Relaxed structures from a DFT study of interstitial Mo at the 30° Shockley partial in Si (Fd-3m)

They can include metastable forms and reference structures, such as a clean host or a free molecule. Learned potentials proposed many of the starting structures, and made any amorphous part.

The defect in the dipole's cell (MoSi576, charge +1, net moment 1 μB), relaxed in r2SCAN:
577
Lattice="20.5541 -18.8822 0.9265 19.5229 18.8822 -0.7957 0 0 15.3992" pbc="T T T"
Si 11.997 9.025 -0.32
Si 27.569 9.818 -0.265
Si 16.5 5.892 -0.155
Si 25.386 6.662 -0.185
Si 25.365 9.013 -0.188
Si 14.235 9.811 -0.204
Si 14.266 12.179 -0.181
Si 21.017 2.742 -0.052
Si 16.55 3.535 -0.089
Si 23.226 3.53 -0.078
Si 23.173 5.882 -0.129
Si 18.726 6.669 -0.126
Si 18.708 9.025 -0.139
Si 20.932 9.805 -0.134
Si 20.941 12.162 -0.102
Si 23.161 12.947 -0.129
Si 16.509 12.952 -0.109
Si 23.197 15.303 -0.06
Si 16.593 15.31 -0.013
Si 18.825 16.108 0.001
Si 12.38 -0.411 0.14
Si 14.551 0.391 0.065
Si 21.116 0.389 0.053
Si 25.751 -2.747 0.237
Si 12.42 -2.779 0.266
Si 28.087 -6.66 0.396
Si 10.288 -6.038 0.439
Si 10.283 -3.729 0.438
Si 30.331 -3.448 0.405
Si 30.323 -5.837 0.492
Si 8.049 -6.731 0.556
Si 5.88 -2.776 0.675
Si 32.6 -2.707 0.828
Si 5.958 -0.394 0.854
Si 3.795 0.409 0.948
Si 39.566 -0.406 1.08
Si 37.379 0.404 1.138
Si 4.07 2.763 1.168
Si 6.337 3.529 1.246
Si 32.832 -0.371 1.3
Si 6.379 5.894 1.319
Si 33.12 3.616 1.452
Si 33.137 5.953 1.491
Si 8.627 6.647 1.516
Si 28.699 6.722 1.615
Si 28.688 9.058 1.636
Si 10.875 9.838 1.572
Si 9.188 -0.626 1.719
Si 10.951 2.694 1.68
Si 30.912 2.879 1.657
Si 13.138 5.878 1.678
Si 26.505 5.897 1.733
Si 15.36 9.031 1.734
Si 24.256 9.795 1.748
Si 24.347 2.745 1.846
Si 13.175 3.516 1.76
Si 26.545 3.545 1.776
Si 19.843 5.883 1.808
Si 15.368 6.669 1.756
Si 22.061 6.663 1.798
Si 22.039 9.016 1.787
Si 17.593 9.807 1.785
Si 24.256 12.144 1.776
Si 17.612 12.166 1.817
Si 19.842 12.951 1.834
Si 28.834 -0.377 1.924
Si 24.469 0.392 1.929
Si 17.679 2.748 1.859
Si 19.897 3.528 1.863
Si 19.901 15.307 1.916
Si 22.123 16.105 1.894
Si 15.596 -0.397 2.04
Si 22.266 -0.4 1.969
Si 11.247 0.368 2.037
Si 17.801 0.395 2
Si 17.975 -16.11 2.109
Si 20.2 -15.316 2.088
Si 20.166 -3.535 2.105
Si 15.718 -2.751 2.128
Si 22.381 -2.752 2.103
Si 20.244 -12.959 2.156
Si 15.825 -12.152 2.213
Si 22.473 -12.177 2.17
Si 15.822 -9.805 2.235
Si 22.486 -9.818 2.197
Si 18.037 -9.024 2.195
Si 24.718 -9.041 2.241
Si 18.012 -6.672 2.18
Si 24.704 -6.679 2.216
Si 13.568 -5.904 2.246
Si 20.228 -5.889 2.167
Si 13.522 -3.551 2.194
Si 26.892 -3.529 2.2
Si 26.934 -5.891 2.29
Si 9.17 -2.886 2.33
Si 29.117 -2.707 2.253
Si 30.893 0.617 2.256
Si 29.2 -9.853 2.397
Si 11.387 -9.063 2.357
Si 11.374 -6.726 2.376
Si 31.449 -6.661 2.453
Si 6.944 -5.962 2.502
Si 6.963 -3.622 2.55
Si 33.697 -5.906 2.655
Si 33.747 -3.542 2.73
Si 7.261 0.364 2.702
Si 36.017 -2.771 2.826
Si 2.727 -0.408 2.867
Si 0.539 0.4 2.922
Si 36.299 -0.418 3.048
Si 34.134 0.383 3.149
Si 7.481 2.705 3.153
Si 34.206 2.764 3.323
Si 32.03 6.715 3.435
Si 9.75 3.433 3.536
Si 29.793 3.718 3.545
Si 9.754 5.825 3.475
Si 29.79 6.025 3.548
Si 11.992 9.029 3.526
Si 11.988 6.648 3.575
Si 14.23 9.81 3.647
Si 27.583 9.807 3.59
Si 14.318 2.738 3.727
Si 27.652 2.773 3.699
Si 16.495 5.887 3.699
Si 23.183 5.882 3.72
Si 18.722 6.666 3.727
Si 25.392 6.675 3.666
Si 18.708 9.024 3.713
Si 25.369 9.024 3.664
Si 20.933 9.806 3.717
Si 14.255 12.179 3.665
Si 20.948 12.163 3.747
Si 23.171 12.947 3.72
Si 16.496 12.952 3.744
Si 27.685 0.408 3.808
Si 21.026 2.743 3.797
Si 16.543 3.529 3.765
Si 23.234 3.529 3.77
Si 16.549 15.311 3.825
Si 23.222 15.305 3.788
Si 18.791 16.107 3.849
Si 18.954 -0.393 3.916
Si 25.516 -0.398 3.899
Si 14.439 0.388 3.948
Si 21.159 0.391 3.894
Si 21.283 -16.114 4.004
Si 23.524 -15.321 4.027
Si 16.841 -3.538 4.05
Si 23.502 -3.544 4.047
Si 19.047 -2.747 4.02
Si 12.226 -0.428 4.048
Si 16.889 -15.312 4.055
Si 16.92 -12.956 4.118
Si 23.578 -12.963 4.098
Si 19.139 -12.171 4.09
Si 19.144 -9.815 4.116
Si 21.367 -9.034 4.118
Si 21.344 -6.678 4.1
Si 16.9 -5.89 4.106
Si 23.568 -5.9 4.123
Si 12.413 -2.774 4.125
Si 25.716 -2.747 4.076
Si 25.819 -12.189 4.161
Si 25.841 -9.822 4.18
Si 14.713 -9.027 4.169
Si 14.69 -6.678 4.158
Si 28.084 -6.664 4.24
Si 30.322 -3.459 4.233
Si 12.51 -9.835 4.252
Si 28.081 -9.043 4.293
Si 10.244 -5.915 4.297
Si 30.321 -5.845 4.334
Si 10.224 -3.554 4.303
Si 8.047 -6.728 4.412
Si 5.923 -2.795 4.519
Si 32.599 -2.733 4.63
Si 6.138 -0.432 4.641
Si 30.935 0.612 4.707
Si 3.931 0.391 4.751
Si 32.976 -0.415 5.032
Si 39.504 -0.408 4.964
Si 37.313 0.398 5.027
Si 4.088 2.755 5.007
Si 6.35 3.518 5.079
Si 6.386 5.887 5.16
Si 33.14 3.604 5.27
Si 33.145 5.944 5.335
Si 30.938 2.86 5.371
Si 8.631 6.645 5.361
Si 10.87 9.838 5.422
Si 10.923 2.682 5.545
Si 13.127 5.871 5.531
Si 28.7 6.714 5.513
Si 28.691 9.053 5.511
Si 28.976 -0.35 5.648
Si 13.159 3.503 5.614
Si 26.54 3.553 5.622
Si 26.5 5.903 5.589
Si 15.36 6.665 5.608
Si 22.063 6.663 5.645
Si 15.355 9.03 5.585
Si 22.039 9.015 5.637
Si 17.59 9.807 5.635
Si 24.255 9.794 5.601
Si 24.252 12.142 5.633
Si 17.684 2.747 5.706
Si 24.345 2.746 5.704
Si 19.9 3.528 5.711
Si 19.846 5.882 5.657
Si 17.611 12.168 5.665
Si 19.842 12.952 5.68
Si 22.125 16.107 5.73
Si 15.631 -0.399 5.845
Si 17.826 0.395 5.822
Si 24.447 0.393 5.826
Si 19.895 15.309 5.753
Si 20.189 -15.318 5.943
Si 22.247 -0.4 5.851
Si 17.962 -16.116 5.963
Si 20.237 -12.961 6.008
Si 22.467 -12.175 6.023
Si 22.483 -9.816 6.047
Si 18.037 -9.025 6.046
Si 18.009 -6.673 6.033
Si 20.225 -5.891 6.019
Si 13.531 -3.556 6.042
Si 20.16 -3.537 5.958
Si 26.876 -3.52 6.025
Si 15.727 -2.753 5.968
Si 22.372 -2.753 5.953
Si 29.091 -2.684 6.038
Si 11.09 0.35 5.987
Si 15.828 -12.154 6.057
Si 15.822 -9.806 6.084
Si 24.716 -9.038 6.092
Si 24.705 -6.676 6.063
Si 13.574 -5.908 6.088
Si 26.937 -5.885 6.133
Si 29.197 -9.855 6.246
Si 11.389 -9.069 6.18
Si 11.378 -6.732 6.176
Si 31.431 -6.662 6.306
Si 9.145 -2.874 6.309
Si 6.938 -5.962 6.359
Si 6.946 -3.624 6.431
Si 33.682 -5.924 6.513
Si 33.738 -3.555 6.537
Si 36.003 -2.764 6.69
Si 2.784 -0.406 6.663
Si 0.591 0.399 6.73
Si 7.094 0.394 6.655
Si 36.174 -0.402 6.938
Si 9.144 -0.622 6.964
Si 33.956 0.384 7.046
Si 7.451 2.724 7.023
Si 34.165 2.764 7.182
Si 9.746 5.832 7.329
Si 32.034 6.713 7.279
Si 9.734 3.443 7.393
Si 29.858 3.528 7.378
Si 29.839 5.898 7.395
Si 11.985 6.651 7.426
Si 11.992 9.032 7.375
Si 27.569 9.82 7.438
Si 27.659 2.778 7.538
Si 16.5 5.892 7.547
Si 25.384 6.666 7.522
Si 25.364 9.015 7.517
Si 14.229 9.817 7.498
Si 14.256 12.19 7.523
Si 27.863 0.44 7.586
Si 14.331 2.738 7.572
Si 21.019 2.741 7.649
Si 16.55 3.535 7.612
Si 23.227 3.529 7.622
Si 23.173 5.881 7.573
Si 18.726 6.669 7.575
Si 18.708 9.025 7.562
Si 20.932 9.806 7.567
Si 20.941 12.162 7.598
Si 23.161 12.947 7.571
Si 16.501 12.958 7.591
Si 23.197 15.304 7.639
Si 25.646 -0.39 7.725
Si 16.554 15.317 7.679
Si 18.802 16.11 7.694
Si 21.295 -16.115 7.846
Si 12.38 -0.41 7.84
Si 18.912 -0.397 7.778
Si 14.551 0.39 7.766
Si 21.118 0.387 7.755
Si 16.866 -15.322 7.907
Si 23.535 -15.325 7.866
Si 23.582 -12.966 7.941
Si 19.132 -12.176 7.942
Si 21.347 -6.677 7.95
Si 16.834 -3.537 7.903
Si 23.499 -3.539 7.895
Si 19.04 -2.75 7.874
Si 25.717 -2.745 7.911
Si 16.908 -12.962 7.969
Si 25.824 -12.197 8.005
Si 19.142 -9.818 7.967
Si 25.839 -9.829 8.027
Si 14.707 -9.033 8.019
Si 21.366 -9.035 7.969
Si 14.68 -6.683 8.011
Si 16.89 -5.891 7.957
Si 23.573 -5.897 7.972
Si 30.216 -3.46 7.998
Si 12.421 -2.778 7.967
Si 12.495 -9.821 8.1
Si 28.076 -9.047 8.143
Si 28.075 -6.667 8.089
Si 10.288 -6.037 8.139
Si 10.284 -3.728 8.139
Si 30.305 -5.839 8.189
Si 8.049 -6.73 8.259
Si 5.88 -2.774 8.374
Si 32.632 -2.774 8.452
Si 5.956 -0.393 8.553
Si 3.793 0.41 8.646
Si 39.557 -0.404 8.777
Si 37.369 0.408 8.831
Si 4.069 2.765 8.867
Si 6.337 3.531 8.945
Si 6.378 5.896 9.019
Si 32.929 -0.306 9.066
Si 33.133 3.595 9.151
Si 33.134 5.942 9.187
Si 8.627 6.65 9.216
Si 28.703 6.71 9.311
Si 28.69 9.05 9.334
Si 10.873 9.844 9.269
Si 9.188 -0.625 9.419
Si 10.951 2.695 9.379
Si 30.923 2.857 9.354
Si 13.137 5.882 9.376
Si 26.508 5.889 9.435
Si 15.357 9.036 9.434
Si 24.35 2.743 9.546
Si 13.174 3.518 9.459
Si 26.552 3.534 9.48
Si 19.843 5.882 9.508
Si 15.367 6.672 9.455
Si 22.06 6.663 9.498
Si 22.039 9.016 9.488
Si 17.59 9.812 9.483
Si 24.255 9.796 9.45
Si 24.256 12.145 9.477
Si 17.61 12.171 9.516
Si 19.84 12.954 9.532
Si 28.846 -0.408 9.564
Si 24.479 0.391 9.63
Si 17.679 2.746 9.559
Si 19.897 3.527 9.563
Si 19.892 15.312 9.607
Si 22.118 16.107 9.587
Si 15.595 -0.399 9.739
Si 22.271 -0.401 9.671
Si 11.247 0.369 9.737
Si 17.8 0.393 9.7
Si 17.972 -16.105 9.806
Si 20.198 -15.317 9.785
Si 20.166 -3.536 9.807
Si 15.721 -2.753 9.826
Si 22.381 -2.753 9.809
Si 28.902 -2.784 9.779
Si 20.242 -12.96 9.855
Si 15.824 -12.161 9.911
Si 22.471 -12.181 9.869
Si 15.819 -9.81 9.933
Si 22.48 -9.823 9.897
Si 24.712 -9.051 9.942
Si 18.036 -9.028 9.894
Si 18.01 -6.674 9.879
Si 24.689 -6.692 9.918
Si 13.569 -5.906 9.945
Si 20.227 -5.891 9.867
Si 13.524 -3.553 9.893
Si 26.742 -3.571 9.918
Si 26.925 -5.925 9.996
Si 9.17 -2.885 10.03
Si 29.198 -9.849 10.096
Si 11.388 -9.068 10.052
Si 11.375 -6.729 10.074
Si 31.442 -6.654 10.149
Mo 31.119 -1.948 10.06
Si 30.917 0.591 10.057
Si 6.944 -5.959 10.202
Si 6.962 -3.62 10.249
Si 33.681 -5.886 10.356
Si 7.26 0.365 10.401
Si 33.745 -3.509 10.466
Si 36.019 -2.737 10.538
Si 2.723 -0.406 10.564
Si 0.535 0.403 10.62
Si 36.311 -0.388 10.762
Si 34.17 0.465 10.904
Si 7.481 2.707 10.852
Si 34.229 2.826 11.051
Si 32.03 6.71 11.132
Si 9.75 3.435 11.236
Si 29.795 3.691 11.25
Si 9.754 5.827 11.174
Si 29.793 6.009 11.241
Si 11.993 9.034 11.225
Si 11.989 6.652 11.273
Si 14.228 9.825 11.343
Si 27.583 9.806 11.286
Si 14.318 2.738 11.425
Si 27.661 2.733 11.395
Si 16.494 5.887 11.396
Si 23.183 5.88 11.42
Si 18.721 6.667 11.425
Si 25.395 6.669 11.367
Si 18.707 9.024 11.41
Si 25.37 9.019 11.364
Si 20.932 9.807 11.415
Si 14.252 12.199 11.368
Si 20.947 12.165 11.445
Si 23.17 12.949 11.418
Si 16.497 12.963 11.44
Si 27.727 0.351 11.508
Si 21.026 2.742 11.496
Si 16.543 3.529 11.463
Si 23.235 3.526 11.47
Si 16.556 15.322 11.53
Si 23.219 15.307 11.483
Si 18.798 16.111 11.545
Si 18.953 -0.395 11.615
Si 25.53 -0.398 11.599
Si 14.438 0.387 11.646
Si 21.159 0.389 11.593
Si 21.283 -16.112 11.704
Si 23.525 -15.32 11.726
Si 19.048 -2.749 11.723
Si 12.226 -0.428 11.746
Si 16.913 -15.287 11.761
Si 23.579 -12.96 11.798
Si 16.93 -12.937 11.821
Si 19.148 -12.161 11.791
Si 19.147 -9.808 11.817
Si 21.369 -9.031 11.819
Si 21.343 -6.676 11.802
Si 16.899 -5.892 11.805
Si 23.567 -5.901 11.829
Si 16.842 -3.539 11.751
Si 23.485 -3.546 11.768
Si 12.413 -2.775 11.823
Si 25.692 -2.742 11.83
Si 25.822 -12.186 11.861
Si 12.508 -9.838 11.948
Si 25.845 -9.818 11.881
Si 14.712 -9.031 11.868
Si 14.69 -6.681 11.857
Si 28.087 -9.037 11.996
Si 28.097 -6.655 11.951
Si 10.244 -5.917 11.995
Si 10.224 -3.556 12.002
Si 30.468 -3.482 12.026
Si 8.046 -6.729 12.109
Si 30.351 -5.856 12.055
Si 5.921 -2.793 12.216
Si 6.136 -0.431 12.339
Si 32.685 -2.713 12.44
Si 3.93 0.392 12.449
Si 30.944 0.614 12.506
Si 39.51 -0.404 12.668
Si 37.325 0.411 12.746
Si 4.088 2.756 12.706
Si 33.018 -0.369 12.777
Si 6.351 3.52 12.778
Si 6.388 5.889 12.86
Si 33.138 3.636 12.988
Si 33.142 5.968 13.042
Si 30.936 2.886 13.1
Si 8.633 6.647 13.061
Si 10.882 9.836 13.129
Si 10.923 2.681 13.244
Si 13.127 5.872 13.229
Si 28.7 6.71 13.204
Si 28.69 9.05 13.204
Si 13.159 3.503 13.313
Si 26.547 3.526 13.322
Si 26.505 5.884 13.284
Si 15.36 6.666 13.304
Si 22.062 6.663 13.343
Si 15.355 9.031 13.279
Si 22.038 9.015 13.335
Si 17.59 9.808 13.331
Si 24.254 9.794 13.298
Si 24.251 12.143 13.331
Si 28.979 -0.376 13.392
Si 17.683 2.747 13.404
Si 24.344 2.743 13.404
Si 19.899 3.528 13.409
Si 19.845 5.883 13.354
Si 17.613 12.168 13.36
Si 19.844 12.952 13.378
Si 22.129 16.107 13.428
Si 15.63 -0.4 13.543
Si 22.246 -0.402 13.547
Si 17.825 0.395 13.52
Si 24.446 0.39 13.523
Si 19.901 15.31 13.451
Si 20.197 -15.312 13.645
Si 17.971 -16.103 13.672
Si 20.242 -12.955 13.71
Si 22.471 -12.171 13.724
Si 22.487 -9.813 13.748
Si 18.039 -9.022 13.747
Si 18.009 -6.671 13.734
Si 20.225 -5.89 13.721
Si 13.529 -3.557 13.74
Si 20.157 -3.536 13.666
Si 26.911 -3.519 13.749
Si 15.725 -2.754 13.667
Si 22.367 -2.754 13.673
Si 11.09 0.349 13.686
Si 15.831 -12.147 13.76
Si 15.823 -9.8 13.786
Si 24.72 -9.035 13.794
Si 24.709 -6.673 13.767
Si 13.573 -5.91 13.787
Si 26.944 -5.883 13.841
Si 29.153 -2.703 13.788
Si 29.205 -9.851 13.948
Si 11.388 -9.071 13.878
Si 11.377 -6.734 13.874
Si 31.459 -6.667 14.02
Si 9.143 -2.876 14.008
Si 6.937 -5.962 14.056
Si 6.944 -3.625 14.128
Si 33.701 -5.889 14.221
Si 33.806 -3.521 14.355
Si 36.047 -2.755 14.413
Si 2.788 -0.406 14.363
Si 0.598 0.401 14.433
Si 7.094 0.393 14.354
Si 9.144 -0.623 14.662
Si 36.178 -0.39 14.655
Si 7.451 2.723 14.723
Si 33.977 0.441 14.784
Si 34.174 2.8 14.891
Si 9.747 5.83 15.029
Si 32.03 6.726 14.986
Si 9.734 3.442 15.092
Si 29.846 3.558 15.096
Si 29.831 5.916 15.094
Si 11.987 6.647 15.127
Si 27.661 2.762 15.248
Si 27.841 0.416 15.324
Si 14.331 2.738 15.271
Si 25.63 -0.397 15.424
Si 21.299 -16.113 15.549
Si 18.911 -0.395 15.476
Si 16.876 -15.305 15.614
Si 23.538 -15.322 15.567
Si 23.586 -12.963 15.642
Si 19.138 -12.168 15.643
Si 16.829 -3.536 15.604
Si 23.524 -3.537 15.603
Si 19.034 -2.748 15.576
Si 16.915 -12.95 15.673
Si 25.827 -12.193 15.705
Si 19.146 -9.812 15.667
Si 25.846 -9.824 15.728
Si 14.707 -9.029 15.721
Si 21.37 -9.03 15.669
Si 14.679 -6.68 15.711
Si 21.35 -6.674 15.65
Si 16.889 -5.889 15.658
Si 23.576 -5.894 15.675
Si 12.493 -9.812 15.803
Si 28.084 -9.041 15.843
